Relaxed surfaces of LiSc2Au3 (P4/mmm)

Miller indices refer to the conventional cell with roughly a = 3.3 Å, c = 9.8 Å. A slab's termination, or an adsorbate's site, needn't be the most stable one. Unless it was free, the lattice is the bulk crystal's, which may come from another functional.

A (001) slab with AuLi2 beyond the crystal's formula (Au4Li3Sc2), relaxed in r2SCAN:
9
Lattice="3.333 0 0 0 3.333 0 0 0 28.0691" pbc="T T F"
Li 0 0 7.866
Au 1.667 1.667 9.29
Sc 0 0 10.9
Au 1.667 1.667 12.56
Li 0 0 14.035
Au 1.667 1.667 15.509
Sc 0 0 17.169
Au 1.667 1.667 18.78
Li 0 0 20.203

A (001) slab with Li beyond the crystal's formula (Au3Li2Sc2), relaxed in r2SCAN:
7
Lattice="3.333 0 0 0 3.333 0 0 0 24.5848" pbc="T T F"
Li 0 0 7.516
Au 1.667 1.667 8.959
Sc 0 0 10.543
Au 1.667 1.667 12.292
Sc 0 0 14.042
Au 1.667 1.667 15.626
Li 0 0 17.069
